Relaxed point defects in SeS3P2Br2Zn8 (P-4)

Each is one defect in a periodic cell, named by the atoms that it adds and removes. Nearby atoms may have rearranged, and its site needn't be the most stable one. Unless it was free, the lattice is the bulk crystal's, which may come from another functional.

Zn in place of one S atom (Br8P8S11Se4Zn33, charge -3, atomic moments summing to 0.5 μB), relaxed in r2SCAN:
64
Lattice="-11.202 0 0 0 -11.202 0 -5.601 -5.601 11.0655" pbc="T T T"
Se -5.655 -11.121 0.09
P -8.416 -8.374 0.088
P -2.688 -8.334 0.074
P -8.326 -2.843 0.113
Zn -1.263 -1.761 1.019
Zn -4.215 -3.95 1.075
Zn -9.885 -4.073 1.243
Zn -4.213 -9.517 1.253
Zn -1.183 -7.145 1.324
Zn -9.884 -9.577 1.366
Zn -6.901 -7.215 1.355
Zn -6.856 -1.66 1.366
Br -2.823 -11.303 2.648
S -11.261 -2.856 2.718
Br -8.42 -11.289 2.789
S -5.495 -8.391 2.784
Br -8.348 -5.599 2.793
Br -2.837 -5.57 2.8
S -5.487 -2.898 2.771
S -11.216 -8.427 2.865
Zn -12.533 -9.767 4.232
Zn -10.054 -12.761 4.257
Zn -12.39 -4.199 4.28
Zn -6.819 -4.158 4.293
Zn -4.282 -12.886 4.351
Zn -6.65 -9.613 4.462
Zn -4.478 -7.151 4.471
Zn -10.065 -7.623 4.87
P -11.427 -11.36 5.431
S -8.415 -2.795 5.436
P -5.443 -11.314 5.469
S -13.995 -8.418 5.531
P -11.164 -5.665 5.508
S -13.953 -2.955 5.548
P -5.673 -5.605 5.662
Zn -8.143 -8.571 5.869
Zn -10.033 -9.867 6.432
Zn -7.203 -12.264 6.578
Zn -9.704 -4.357 6.684
Zn -12.793 -12.54 6.791
Zn -4.037 -10.053 6.774
Zn -12.706 -6.795 6.761
Zn -4.111 -4.403 6.789
Zn -7.175 -6.774 7.026
S -8.61 -11.241 8.067
Br -11.228 -14.018 8.303
Br -5.559 -13.952 8.271
S -13.985 -11.285 8.334
S -13.965 -5.557 8.314
Zn -7.993 -8.92 8.379
Br -11.409 -8.358 8.388
Br -5.154 -8.441 8.39
S -8.445 -5.311 8.39
Zn -12.847 -15.407 9.829
Zn -7.089 -15.341 9.837
Zn -9.38 -12.449 9.822
Zn -12.83 -9.928 9.839
Zn -15.011 -6.928 9.879
Zn -9.543 -6.679 9.93
Zn -15.23 -12.438 9.978
P -8.367 -8.442 10.743
Se -11.163 -11.258 11.047
Se -5.703 -11.107 11.018
Se -16.73 -5.599 11.049

Zn in place of one Se atom (Br8P8S12Se3Zn33, charge +2), relaxed in r2SCAN:
64
Lattice="-11.202 0 0 0 -11.202 0 -5.601 -5.601 11.0655" pbc="T T T"
Se -5.601 -5.608 0.008
Zn -11.196 -11.201 0.076
P -2.78 -8.402 0.062
P -8.415 -2.797 0.066
Zn -4.293 -3.962 1.247
Zn -4.313 -9.587 1.263
Zn -6.909 -7.25 1.261
Zn -1.277 -7.207 1.293
Zn -9.92 -3.998 1.29
Zn -6.886 -1.619 1.278
Zn -9.686 -9.401 1.49
Zn -1.528 -1.839 1.513
Br -8.418 -11.197 2.791
Br -2.764 -11.203 2.781
S -11.21 -8.405 2.833
S -5.607 -8.42 2.786
Br -8.41 -5.619 2.762
Br -2.791 -5.586 2.758
S -11.184 -2.808 2.843
S -5.582 -2.791 2.787
Zn -4.39 -12.729 4.345
Zn -4.376 -7.126 4.294
Zn -6.823 -4.087 4.285
Zn -9.987 -12.708 4.388
Zn -12.407 -9.689 4.396
Zn -6.798 -9.672 4.355
Zn -9.961 -7.108 4.356
Zn -12.451 -4.106 4.355
S -13.996 -13.99 5.538
P -5.592 -11.201 5.535
S -8.4 -8.412 5.534
S -2.807 -8.4 5.521
P -11.212 -5.609 5.529
P -5.596 -5.601 5.47
S -8.386 -2.803 5.512
P -11.194 -11.199 5.577
Zn -7.132 -12.403 6.711
Zn -4.063 -9.995 6.718
Zn -12.71 -6.843 6.714
Zn -7.104 -6.811 6.656
Zn -9.702 -4.356 6.689
Zn -4.091 -4.387 6.658
Zn -12.709 -12.421 6.767
Zn -9.68 -9.974 6.765
S -14.002 -5.572 8.225
S -8.401 -5.619 8.21
Br -11.179 -14.013 8.292
Br -5.598 -14.033 8.268
S -14.001 -11.187 8.276
S -8.393 -11.212 8.274
Br -11.217 -8.393 8.294
Br -5.588 -8.361 8.269
Zn -7.459 -15.246 9.516
Zn -14.955 -7.128 9.546
Zn -12.795 -15.518 9.777
Zn -15.166 -12.483 9.797
Zn -9.555 -12.507 9.818
Zn -12.839 -9.891 9.824
Zn -7.213 -9.919 9.788
Zn -9.594 -6.881 9.767
P -13.998 -14.022 11.005
P -8.401 -8.388 10.994
Se -16.797 -11.207 11.062
Se -11.198 -5.607 11.056

Zn in place of one Se atom (Br8P8S12Se3Zn33, charge +4), relaxed in r2SCAN:
64
Lattice="-11.202 0 0 0 -11.202 0 -5.601 -5.601 11.0655" pbc="T T T"
P -2.797 -8.362 0.002
Se -5.603 -5.622 0.022
P -8.374 -2.819 0.065
Zn -4.532 -9.48 1.121
Zn -6.933 -7.246 1.245
Zn -1.356 -6.9 1.228
Zn -4.302 -3.953 1.221
Zn -9.863 -4.003 1.299
Zn -6.868 -1.633 1.282
Zn -1.536 -2.122 1.539
Zn -1.663 -9.561 1.563
Zn -9.53 -9.272 1.624
Br -2.697 -11.328 2.777
Br -8.423 -11.192 2.774
S -11.304 -8.42 2.79
S -5.617 -8.395 2.782
Br -8.411 -5.665 2.768
Br -2.804 -5.579 2.77
S -5.589 -2.827 2.783
S -11.128 -2.86 2.865
Zn -6.776 -9.733 4.305
Zn -4.384 -7.137 4.318
Zn -6.83 -4.119 4.281
Zn -9.95 -12.711 4.373
Zn -12.409 -4.122 4.369
Zn -4.483 -12.894 4.46
Zn -9.793 -7.026 4.504
Zn -12.343 -9.63 4.641
P -5.577 -11.229 5.516
S -8.346 -8.467 5.54
P -11.222 -5.646 5.542
P -5.598 -5.61 5.473
S -13.965 -2.828 5.547
S -8.383 -2.83 5.494
P -11.146 -11.244 5.611
S -2.828 -8.402 5.562
Zn -7.118 -12.445 6.668
Zn -4.074 -10.037 6.732
Zn -7.059 -6.845 6.683
Zn -9.687 -4.386 6.66
Zn -4.071 -4.431 6.651
Zn -12.712 -12.435 6.768
Zn -9.645 -9.997 6.786
Zn -12.689 -6.873 6.761
S -14.007 -5.601 8.217
S -8.393 -5.625 8.196
Br -11.16 -14.046 8.293
Br -5.582 -14.034 8.265
S -8.345 -11.261 8.26
S -13.984 -11.203 8.269
Br -11.175 -8.417 8.289
Br -5.581 -8.382 8.26
Zn -7.488 -15.15 9.346
Zn -14.861 -7.257 9.459
Zn -9.73 -12.413 9.653
Zn -7.205 -9.909 9.743
Zn -12.844 -15.57 9.781
Zn -15.15 -12.494 9.776
Zn -12.826 -9.911 9.811
Zn -9.57 -6.867 9.755
P -13.996 -14.026 10.988
Se -16.746 -11.144 11
P -8.418 -8.418 10.952
Se -11.207 -5.63 11.024

Zn in place of one Se atom (Br8P8S12Se3Zn33, charge -2), relaxed in r2SCAN:
64
Lattice="-11.202 0 0 0 -11.202 0 -5.601 -5.601 11.0655" pbc="T T T"
P -2.929 -8.293 0.029
P -8.282 -2.92 0.015
Se -5.599 -0.007 0.013
P -8.708 -8.652 0.127
Se -5.593 -5.6 0.102
P -2.492 -2.541 0.122
Zn -7.094 -7.367 1.217
Zn -9.889 -3.968 1.238
Zn -4.104 -3.817 1.22
Zn -10.549 -10.085 1.29
Zn -4.344 -9.538 1.299
Zn -1.335 -7.234 1.258
Zn -6.873 -1.671 1.291
Zn -0.665 -1.084 1.287
Br -8.297 -11.276 2.841
S -11.279 -8.378 2.832
S -5.677 -8.374 2.808
Br -8.376 -5.621 2.79
Br -2.827 -5.569 2.804
S -11.133 -2.812 2.81
S -5.532 -2.822 2.807
Br -2.908 -11.111 2.861
Zn -9.935 -12.72 4.32
Zn -4.378 -12.713 4.348
Zn -12.461 -9.688 4.34
Zn -6.83 -9.706 4.332
Zn -9.961 -7.135 4.286
Zn -12.418 -4.073 4.275
Zn -4.424 -7.141 4.358
Zn -6.787 -4.071 4.352
P -11.172 -5.589 5.434
P -11.198 -11.21 5.515
P -5.604 -11.206 5.533
S -8.407 -8.397 5.527
S -13.987 -2.821 5.518
S -8.378 -13.987 5.56
S -2.816 -8.415 5.558
P -5.6 -5.6 5.569
Zn -12.691 -12.453 6.731
Zn -9.705 -9.967 6.73
Zn -12.63 -6.827 6.661
Zn -9.741 -4.363 6.7
Zn -7.119 -12.372 6.776
Zn -4.074 -10.038 6.761
Zn -7.157 -6.78 6.778
Zn -4.029 -4.435 6.772
Br -5.544 -13.881 8.134
Br -5.638 -8.532 8.143
S -13.867 -5.667 8.196
S -8.498 -5.538 8.217
Br -11.241 -13.991 8.301
S -13.983 -11.28 8.295
S -8.413 -11.13 8.304
Br -11.157 -8.416 8.289
Zn -15.19 -12.636 9.824
Zn -9.625 -12.418 9.804
Zn -12.772 -9.996 9.801
Zn -7.208 -9.773 9.835
Zn -12.977 -15.58 9.895
Zn -7.307 -15.371 9.911
Zn -15.065 -7.019 9.886
Zn -9.435 -6.839 9.876
Zn -5.572 -5.583 10.229
Se -5.603 -11.214 11.048

Zn in place of one Se atom (Br8P8S12Se3Zn33, charge -4), relaxed in r2SCAN:
64
Lattice="-11.202 0 0 0 -11.202 0 -5.601 -5.601 11.0655" pbc="T T T"
Zn -1.49 -1.513 0.701
Zn -10.201 -9.485 0.954
Zn -10.141 -3.544 1.063
Zn -10.615 -0.569 1.104
Zn -4.173 -9.491 1.193
Zn -1.334 -7.235 1.188
Zn -4.446 -4.046 1.23
Zn -6.98 -1.614 1.218
Zn -6.944 -7.24 1.278
S -5.56 -8.381 2.773
S -11.212 -8.221 2.832
Br -8.382 -5.566 2.764
Br -2.847 -5.61 2.776
S -5.642 -2.811 2.774
Br -2.926 -11.138 2.878
S -11.364 -2.89 2.888
Br -8.155 -11.251 2.969
Zn -10.054 -12.745 4.23
Zn -12.412 -9.624 4.233
Zn -4.373 -12.725 4.291
Zn -6.72 -9.695 4.34
Zn -9.927 -7.065 4.336
Zn -4.394 -7.081 4.327
Zn -6.853 -4.101 4.323
Zn -12.391 -4.172 4.439
P -11.22 -11.176 5.443
S -8.36 -8.412 5.498
S -2.805 -8.374 5.517
P -5.613 -5.584 5.549
S -8.425 -2.802 5.505
S -2.81 -2.808 5.523
P -5.543 -11.221 5.551
P -11.147 -5.64 5.622
Zn -12.709 -12.401 6.693
Zn -7.081 -12.449 6.707
Zn -9.683 -10.005 6.669
Zn -4.054 -9.975 6.742
Zn -12.697 -6.845 6.77
Zn -7.155 -6.796 6.767
Zn -9.634 -4.402 6.803
Zn -4.115 -4.334 6.774
Br -11.223 -13.98 8.229
Br -5.534 -13.897 8.212
S -8.45 -11.292 8.194
S -13.933 -11.142 8.243
Br -11.218 -8.452 8.204
Br -5.694 -8.513 8.166
S -13.962 -5.548 8.199
S -8.331 -5.561 8.293
Zn -15.189 -12.399 9.738
Zn -7.345 -9.915 9.7
Zn -9.591 -6.821 9.72
Zn -12.941 -15.449 9.826
Zn -9.351 -12.709 9.915
Zn -15.553 -6.395 9.857
Zn -12.851 -9.901 9.991
Zn -6.402 -16.209 10.505
P -8.087 -14.303 10.943
P -8.653 -8.511 10.931
P -14.093 -8.203 10.888
Se -11.226 -16.732 11.047
Se -11.145 -11.365 11.005
Se -5.651 -11.089 11.02
P -14.079 -13.893 11.051

Zn in place of one Se atom (Br8P8S12Se3Zn33, charge +3, atomic moments summing to 0.5 μB), relaxed in r2SCAN:
64
Lattice="-11.202 0 0 0 -11.202 0 -5.601 -5.601 11.0655" pbc="T T T"
Se -5.556 -5.666 0.022
P -2.764 -8.426 0.105
P -8.374 -2.841 0.065
Zn -1.096 -9.986 0.997
Zn -4.292 -3.953 1.234
Zn -4.406 -9.585 1.268
Zn -6.945 -7.253 1.278
Zn -1.326 -7.045 1.341
Zn -9.914 -3.985 1.285
Zn -6.882 -1.627 1.282
Zn -9.708 -9.44 1.473
Zn -1.518 -1.872 1.506
Br -8.434 -11.192 2.775
Br -2.76 -11.166 2.795
S -11.265 -8.391 2.839
S -5.624 -8.405 2.803
Br -8.419 -5.628 2.767
Br -2.812 -5.577 2.78
S -11.169 -2.793 2.837
S -5.588 -2.812 2.788
Zn -6.809 -9.707 4.337
Zn -4.394 -7.134 4.33
Zn -12.425 -4.087 4.345
Zn -6.84 -4.099 4.287
Zn -4.442 -12.82 4.409
Zn -9.973 -12.692 4.376
Zn -9.885 -7.097 4.393
Zn -12.406 -9.65 4.514
P -5.583 -11.211 5.527
P -11.212 -5.624 5.5
P -5.609 -5.597 5.483
S -8.393 -2.803 5.503
P -11.19 -11.214 5.594
S -8.382 -8.44 5.552
S -2.831 -8.395 5.57
S -13.983 -2.809 5.55
Zn -7.124 -12.421 6.691
Zn -12.689 -6.843 6.724
Zn -7.092 -6.824 6.678
Zn -9.695 -4.373 6.655
Zn -4.075 -4.42 6.662
Zn -12.717 -12.427 6.78
Zn -9.679 -9.991 6.785
Zn -4.076 -10.019 6.75
S -13.99 -5.588 8.226
S -8.417 -5.611 8.202
Br -11.158 -14.038 8.297
Br -5.608 -14.028 8.274
S -14 -11.207 8.295
S -8.365 -11.235 8.277
Br -11.198 -8.402 8.297
Br -5.588 -8.369 8.283
Zn -7.466 -15.198 9.418
Zn -14.849 -7.25 9.467
Zn -9.596 -12.521 9.73
Zn -12.836 -15.52 9.79
Zn -15.181 -12.485 9.814
Zn -12.8 -9.943 9.836
Zn -7.223 -9.896 9.787
Zn -9.601 -6.867 9.763
P -14.024 -14.022 11.019
P -8.41 -8.368 10.99
Se -11.217 -5.606 11.049
Se -5.604 -11.179 11.056

Zn in place of one Se atom (Br8P8S12Se3Zn33, charge -1, atomic moments summing to 0.6 μB), relaxed in r2SCAN:
64
Lattice="-11.202 0 0 0 -11.202 0 -5.601 -5.601 11.0655" pbc="T T T"
Se -11.194 -5.607 0.003
P -8.687 -8.664 0.143
Se -5.599 -5.601 0.092
P -2.509 -2.542 0.146
Zn -7.077 -7.367 1.229
Zn -1.275 -7.292 1.23
Zn -9.922 -3.925 1.242
Zn -4.125 -3.835 1.234
Zn -4.304 -9.558 1.253
Zn -6.906 -1.655 1.255
Zn -0.831 -1.063 1.444
Zn -10.351 -10.141 1.464
S -11.251 -8.414 2.849
S -5.628 -8.391 2.78
Br -8.385 -5.588 2.764
Br -2.807 -5.615 2.758
S -11.162 -2.793 2.84
S -5.571 -2.806 2.783
Br -8.311 -11.271 2.869
Br -2.878 -11.12 2.868
Zn -4.396 -12.722 4.337
Zn -6.789 -9.685 4.338
Zn -9.952 -7.131 4.286
Zn -4.395 -7.125 4.328
Zn -12.452 -4.086 4.278
Zn -6.799 -4.075 4.335
Zn -9.958 -12.733 4.371
Zn -12.455 -9.676 4.384
P -11.196 -5.6 5.425
P -5.598 -11.208 5.542
S -8.399 -8.412 5.514
P -5.598 -5.603 5.537
S -13.991 -2.796 5.513
S -8.377 -13.988 5.572
P -11.198 -11.202 5.552
S -2.824 -8.411 5.572
Zn -12.638 -6.844 6.663
Zn -7.146 -6.8 6.724
Zn -9.762 -4.352 6.667
Zn -4.056 -4.394 6.719
Zn -12.699 -12.438 6.765
Zn -7.127 -12.359 6.784
Zn -9.69 -9.969 6.76
Zn -4.069 -10.045 6.772
Br -5.58 -13.916 8.161
Br -5.601 -8.477 8.169
S -13.872 -5.594 8.158
S -8.533 -5.606 8.161
Br -11.231 -14.004 8.309
S -14.003 -11.281 8.327
S -8.393 -11.119 8.335
Br -11.167 -8.403 8.308
Zn -7.333 -15.45 9.634
Zn -15.055 -6.953 9.637
Zn -9.582 -12.449 9.842
Zn -12.815 -9.952 9.835
Zn -12.933 -15.535 9.877
Zn -15.189 -12.639 9.863
Zn -7.197 -9.77 9.872
Zn -9.463 -6.868 9.883
Zn -5.588 -5.578 10.437
P -8.42 -14 11.029
P -13.99 -8.414 11.031
Se -11.204 -5.607 11.064

Zn in place of one Se atom (Br8P8S12Se3Zn33, charge -3, atomic moments summing to 0.5 μB), loosely relaxed in r2SCAN:
64
Lattice="-11.202 0 0 0 -11.202 0 -5.601 -5.601 11.0655" pbc="T T T"
Zn -1.681 -1.463 0.712
Zn -10.87 -11.664 1.098
Zn -9.93 -9.58 1.075
Zn -4.183 -9.545 1.223
Zn -1.282 -7.297 1.19
Zn -10.009 -3.74 1.173
Zn -7.008 -1.61 1.228
Zn -6.898 -7.229 1.262
Zn -4.435 -4.067 1.26
S -5.554 -8.382 2.77
S -11.157 -8.295 2.811
Br -8.388 -5.559 2.752
Br -2.817 -5.618 2.753
S -11.285 -2.838 2.846
S -5.65 -2.809 2.769
Br -2.928 -11.152 2.893
Br -8.166 -11.254 2.986
Zn -10.011 -12.77 4.29
Zn -4.398 -12.722 4.303
Zn -6.732 -9.674 4.348
Zn -12.383 -9.65 4.255
Zn -9.957 -7.079 4.344
Zn -4.372 -7.085 4.321
Zn -6.837 -4.107 4.326
Zn -12.372 -4.105 4.392
S -2.793 -13.98 5.508
P -11.195 -11.192 5.472
S -8.367 -8.4 5.509
S -2.791 -8.386 5.509
P -5.599 -5.596 5.55
S -8.396 -2.819 5.528
P -5.555 -11.204 5.553
P -11.17 -5.612 5.587
Zn -12.718 -12.372 6.714
Zn -7.076 -12.443 6.716
Zn -9.653 -10.011 6.682
Zn -4.064 -9.968 6.75
Zn -12.716 -6.822 6.747
Zn -4.092 -4.319 6.738
Zn -7.118 -6.823 6.783
Zn -9.621 -4.426 6.779
Br -11.189 -13.986 8.231
Br -5.52 -13.896 8.197
S -8.428 -11.29 8.22
Br -5.675 -8.503 8.207
Br -11.26 -8.436 8.193
S -13.959 -5.518 8.206
S -13.955 -11.13 8.267
S -8.355 -5.609 8.289
Zn -15.181 -12.45 9.738
Zn -7.271 -9.934 9.716
Zn -9.634 -6.904 9.685
Zn -12.837 -15.444 9.784
Zn -9.397 -12.689 9.891
Zn -15.604 -6.187 9.863
Zn -12.954 -9.772 9.955
Zn -6.603 -16.208 10.278
P -8.664 -8.577 10.903
P -14.218 -8.095 10.933
Se -11.202 -16.777 11.047
P -8.131 -14.295 10.958
P -14.001 -13.917 11.026
Se -11.21 -11.289 10.977
Se -5.612 -11.15 11.042

Zn in place of one P atom (Br8P7S12Se4Zn33, charge +1), loosely relaxed in r2SCAN:
64
Lattice="-11.202 0 0 0 -11.202 0 -5.601 -5.601 11.0655" pbc="T T T"
P -8.445 -8.368 0.031
P -8.451 -2.809 0
P -2.79 -2.809 0.031
Se -11.232 -5.56 0.138
Zn -9.976 -9.551 1.249
Zn -4.345 -9.554 1.153
Zn -4.294 -4.006 1.246
Zn -6.9 -1.645 1.176
Zn -1.353 -7.28 1.3
Zn -6.927 -7.197 1.259
Zn -1.261 -1.663 1.291
Zn -9.906 -3.882 1.39
Br -8.314 -11.167 2.668
Br -2.918 -11.218 2.716
S -5.564 -8.37 2.74
S -5.637 -2.825 2.742
Br -8.451 -5.619 2.799
Br -2.784 -5.592 2.801
S -11.322 -8.556 2.894
S -11.098 -2.565 3
Zn -6.76 -9.663 4.231
Zn -6.805 -4.162 4.246
Zn -4.478 -12.733 4.277
Zn -12.87 -9.693 4.314
Zn -10.074 -7.203 4.345
Zn -4.401 -7.078 4.292
Zn -12.349 -4.035 4.342
Zn -9.5 -12.587 4.471
Zn -11.333 -11.225 5.412
S -8.398 -8.454 5.436
P -5.655 -11.216 5.512
P -11.234 -5.632 5.524
P -5.647 -5.64 5.514
S -2.889 -2.845 5.452
S -2.931 -8.334 5.616
S -8.258 -2.936 5.611
Zn -9.064 -10.556 6.176
Zn -13.131 -12.431 6.742
Zn -7.146 -6.873 6.723
Zn -9.682 -4.458 6.705
Zn -4.14 -4.435 6.724
Zn -6.976 -12.561 6.832
Zn -4.225 -9.938 6.759
Zn -12.696 -6.833 6.817
Br -11.289 -13.817 8.059
Br -11.236 -8.488 8.197
S -8.432 -5.662 8.248
Br -5.529 -14.038 8.32
S -8.331 -11.27 8.253
S -14.114 -11.118 8.298
Br -5.667 -8.4 8.292
S -14.03 -5.581 8.264
Zn -9.608 -12.526 9.74
Zn -12.918 -15.48 9.821
Zn -7.291 -15.549 9.784
Zn -7.25 -9.919 9.83
Zn -12.807 -9.822 9.779
Zn -9.603 -7.001 9.756
Zn -15.172 -6.889 9.808
Zn -15.203 -12.42 9.903
P -8.416 -14 11.007
Se -11.216 -11.203 11.018
Se -11.221 -5.605 10.963
Se -5.63 -5.605 11.053

Zn in place of one P atom (Br8P7S12Se4Zn33, charge +3), relaxed in r2SCAN:
64
Lattice="-11.202 0 0 0 -11.202 0 -5.601 -5.601 11.0655" pbc="T T T"
P -2.803 -8.405 0.017
Se -5.579 -11.206 0.077
Zn -8.412 -8.414 0.063
Se -11.214 -5.613 0.063
Zn -4.267 -9.539 1.306
Zn -1.338 -7.271 1.302
Zn -4.282 -3.955 1.283
Zn -9.901 -3.916 1.252
Zn -6.912 -1.686 1.264
Zn -1.328 -1.656 1.283
Zn -10.189 -9.955 1.63
Zn -6.598 -6.844 1.635
Br -8.38 -11.163 2.772
Br -2.786 -11.184 2.767
S -11.182 -8.359 2.842
S -5.609 -8.436 2.849
Br -8.426 -5.644 2.763
Br -2.806 -5.617 2.766
S -11.2 -2.801 2.794
S -5.609 -2.81 2.798
Zn -4.381 -12.703 4.288
Zn -12.436 -9.704 4.343
Zn -12.428 -4.109 4.29
Zn -10.014 -12.763 4.363
Zn -6.839 -9.669 4.432
Zn -9.965 -7.133 4.44
Zn -4.352 -7.1 4.36
Zn -6.798 -4.058 4.364
P -11.18 -11.194 5.526
P -5.587 -11.216 5.529
S -13.986 -8.393 5.518
P -11.209 -5.579 5.538
P -5.614 -5.61 5.534
S -8.4 -2.803 5.526
S -2.802 -2.803 5.464
S -8.401 -8.405 5.598
Zn -12.735 -12.44 6.622
Zn -4.064 -4.362 6.634
Zn -7.15 -12.392 6.69
Zn -4.096 -9.94 6.689
Zn -12.701 -6.842 6.711
Zn -9.645 -4.401 6.7
Zn -9.7 -9.984 6.776
Zn -7.101 -6.819 6.775
S -13.959 -11.195 8.203
S -14.039 -5.589 8.226
Br -11.25 -13.985 8.297
Br -5.556 -14.022 8.293
S -8.388 -11.21 8.268
Br -11.221 -8.39 8.289
Br -5.583 -8.412 8.284
S -8.408 -5.591 8.269
Zn -12.397 -15.848 9.402
Zn -15.603 -12.144 9.366
Zn -7.291 -15.506 9.819
Zn -9.504 -12.497 9.82
Zn -12.863 -9.86 9.767
Zn -7.241 -9.882 9.784
Zn -15.145 -6.939 9.769
Zn -9.557 -6.92 9.781
Se -11.207 -11.185 11
Se -5.6 -5.622 11.009
P -14.004 -8.401 11.052
P -8.406 -8.404 11.057

Zn in place of one P atom (Br8P7S12Se4Zn33, charge -1), relaxed in r2SCAN:
64
Lattice="-11.202 0 0 0 -11.202 0 -5.601 -5.601 11.0655" pbc="T T T"
Se -11.221 -11.222 0.048
P -8.434 -8.36 0.013
P -8.427 -2.824 0
P -2.787 -2.813 0.054
Zn -4.227 -9.595 1.236
Zn -6.887 -7.23 1.232
Zn -1.289 -7.163 1.156
Zn -6.958 -1.6 1.246
Zn -9.908 -9.56 1.28
Zn -4.32 -3.977 1.263
Zn -9.964 -3.822 1.359
Zn -1.333 -1.638 1.387
Br -8.352 -11.128 2.702
S -5.534 -8.371 2.734
S -11.218 -8.279 2.729
Br -2.84 -11.199 2.796
Br -2.798 -5.602 2.76
Br -8.415 -5.547 2.763
S -5.664 -2.812 2.774
S -11.146 -2.641 2.988
Zn -6.742 -9.702 4.2
Zn -4.419 -12.741 4.286
Zn -9.957 -7.096 4.298
Zn -4.46 -7.02 4.292
Zn -12.383 -4.079 4.337
Zn -6.854 -4.101 4.303
Zn -12.436 -9.204 4.484
Zn -10.052 -12.778 5.107
S -8.298 -8.361 5.384
S -2.943 -2.968 5.449
P -5.611 -11.218 5.506
Zn -11.501 -10.996 5.524
P -11.208 -5.633 5.55
P -5.68 -5.589 5.544
S -2.973 -8.215 5.608
S -8.32 -2.947 5.723
Zn -9.23 -10.414 5.996
Zn -12.69 -12.726 6.528
Zn -4.033 -10.034 6.681
Zn -7.052 -12.457 6.811
Zn -7.101 -6.883 6.757
Zn -12.714 -6.8 6.832
Zn -9.681 -4.515 6.829
Zn -4.156 -4.449 6.774
S -13.934 -11.267 8.173
S -8.41 -11.174 8.212
Br -5.566 -14.005 8.327
Br -11.254 -8.418 8.266
Br -5.607 -8.418 8.27
S -8.39 -5.72 8.323
S -14.036 -5.577 8.315
Br -11.187 -14.102 8.354
Zn -12.863 -9.883 9.729
Zn -7.24 -15.546 9.815
Zn -9.542 -12.483 9.764
Zn -15.111 -12.413 9.804
Zn -7.272 -9.881 9.773
Zn -9.629 -7.001 9.83
Zn -15.187 -6.909 9.837
Zn -12.86 -15.474 9.85
P -8.382 -13.99 11.016
Se -11.208 -11.191 11.017
Se -16.772 -11.095 11.05
Se -11.208 -5.601 11.062

Zn in place of one P atom (Br8P7S12Se4Zn33, charge -3), relaxed in r2SCAN:
64
Lattice="-11.202 0 0 0 -11.202 0 -5.601 -5.601 11.0655" pbc="T T T"
P -8.472 -2.778 -0.001
Zn -7.724 -9.217 0.848
Zn -6.998 -6.979 0.894
Zn -10.06 -9.164 1.005
Zn -4.642 -9.403 1.073
Zn -1.393 -7.163 1.224
Zn -10.006 -4.005 1.201
Zn -6.927 -1.607 1.233
Zn -4.216 -3.854 1.287
Zn -1.28 -1.571 1.284
Br -2.817 -11.212 2.767
S -11.367 -8.336 2.83
Br -8.461 -5.475 2.836
Br -2.821 -5.543 2.815
S -11.219 -2.793 2.815
S -5.589 -2.775 2.794
S -5.574 -8.283 2.863
Br -8.313 -11.414 2.973
Zn -4.375 -12.677 4.325
Zn -12.449 -9.736 4.305
Zn -6.765 -9.644 4.306
Zn -10.033 -7.096 4.279
Zn -12.452 -4.058 4.341
Zn -6.829 -4.106 4.287
Zn -9.949 -12.767 4.359
Zn -4.336 -7.185 4.428
P -11.196 -11.221 5.505
P -5.59 -11.176 5.544
S -8.427 -8.386 5.473
P -11.223 -5.584 5.524
P -5.614 -5.611 5.498
S -2.817 -13.978 5.553
S -13.969 -8.465 5.583
S -8.377 -2.849 5.551
Zn -7.078 -12.462 6.728
Zn -9.687 -9.974 6.69
Zn -12.698 -6.853 6.722
Zn -7.125 -6.825 6.71
Zn -9.697 -4.391 6.739
Zn -4.167 -4.351 6.728
Zn -12.725 -12.346 6.779
Zn -4.036 -10.062 6.81
S -14.085 -5.681 8.145
Br -5.708 -14.048 8.225
Br -11.069 -13.931 8.167
S -8.344 -11.145 8.206
Br -11.18 -8.4 8.219
S -8.423 -5.638 8.239
S -14.037 -11.293 8.327
Br -5.615 -8.398 8.25
Zn -13.249 -15.198 9.571
Zn -9.544 -12.415 9.728
Zn -7.328 -15.454 9.762
Zn -12.95 -9.885 9.759
Zn -15.207 -6.827 9.827
Zn -7.129 -9.986 9.871
Zn -9.498 -6.945 9.87
Zn -14.48 -13.193 10.422
Se -11.226 -5.665 10.926
Se -5.681 -16.732 11.034
P -8.512 -13.961 11.045
Se -16.712 -11.341 11.006
Se -11.087 -10.965 10.95
P -8.273 -8.425 11.062

Zn in place of one P atom (Br8P7S12Se4Zn33, charge +2, atomic moments summing to 0.5 μB), relaxed in r2SCAN:
64
Lattice="-11.202 0 0 0 -11.202 0 -5.601 -5.601 11.0655" pbc="T T T"
Se -11.157 -11.165 0.002
P -2.789 -8.396 0.016
Zn -8.543 -8.274 0.03
Se -5.584 -11.204 0.082
Zn -9.924 -3.952 1.234
Zn -4.249 -9.54 1.309
Zn -1.288 -7.242 1.265
Zn -4.3 -3.977 1.271
Zn -6.926 -1.69 1.274
Zn -1.314 -1.641 1.277
Zn -9.937 -9.814 1.571
Zn -6.762 -7.065 1.556
Br -8.36 -11.246 2.833
Br -2.788 -11.193 2.772
S -11.172 -8.372 2.827
Br -8.421 -5.635 2.779
Br -2.802 -5.607 2.76
S -11.205 -2.813 2.79
S -5.602 -2.809 2.796
S -5.573 -8.447 2.869
Zn -10.011 -12.765 4.35
Zn -4.396 -12.696 4.304
Zn -12.421 -9.697 4.338
Zn -4.343 -7.086 4.348
Zn -12.44 -4.099 4.302
Zn -6.837 -9.673 4.416
Zn -9.98 -7.119 4.408
Zn -6.804 -4.062 4.353
P -11.181 -11.201 5.52
P -5.612 -11.214 5.54
S -13.986 -8.388 5.512
P -11.215 -5.575 5.545
P -5.61 -5.606 5.526
S -8.408 -2.809 5.528
S -2.809 -2.788 5.483
S -8.402 -8.391 5.577
Zn -12.762 -12.389 6.645
Zn -7.156 -12.404 6.726
Zn -4.112 -9.937 6.684
Zn -12.721 -6.831 6.712
Zn -9.644 -4.404 6.709
Zn -4.104 -4.329 6.659
Zn -9.702 -9.973 6.754
Zn -7.099 -6.814 6.77
Br -5.649 -14.013 8.223
S -13.987 -11.139 8.176
S -14.057 -5.573 8.235
Br -11.268 -13.982 8.299
S -8.423 -11.199 8.27
Br -11.217 -8.381 8.289
Br -5.591 -8.389 8.282
S -8.398 -5.587 8.282
Zn -12.411 -15.838 9.413
Zn -15.322 -12.405 9.523
Zn -7.241 -15.479 9.808
Zn -9.529 -12.494 9.831
Zn -12.868 -9.882 9.765
Zn -7.235 -9.895 9.782
Zn -15.161 -6.919 9.799
Zn -9.555 -6.916 9.79
Se -11.258 -11.242 11.046
Se -5.591 -11.217 11.046
P -14.01 -8.41 11.053
P -8.405 -8.41 11.059
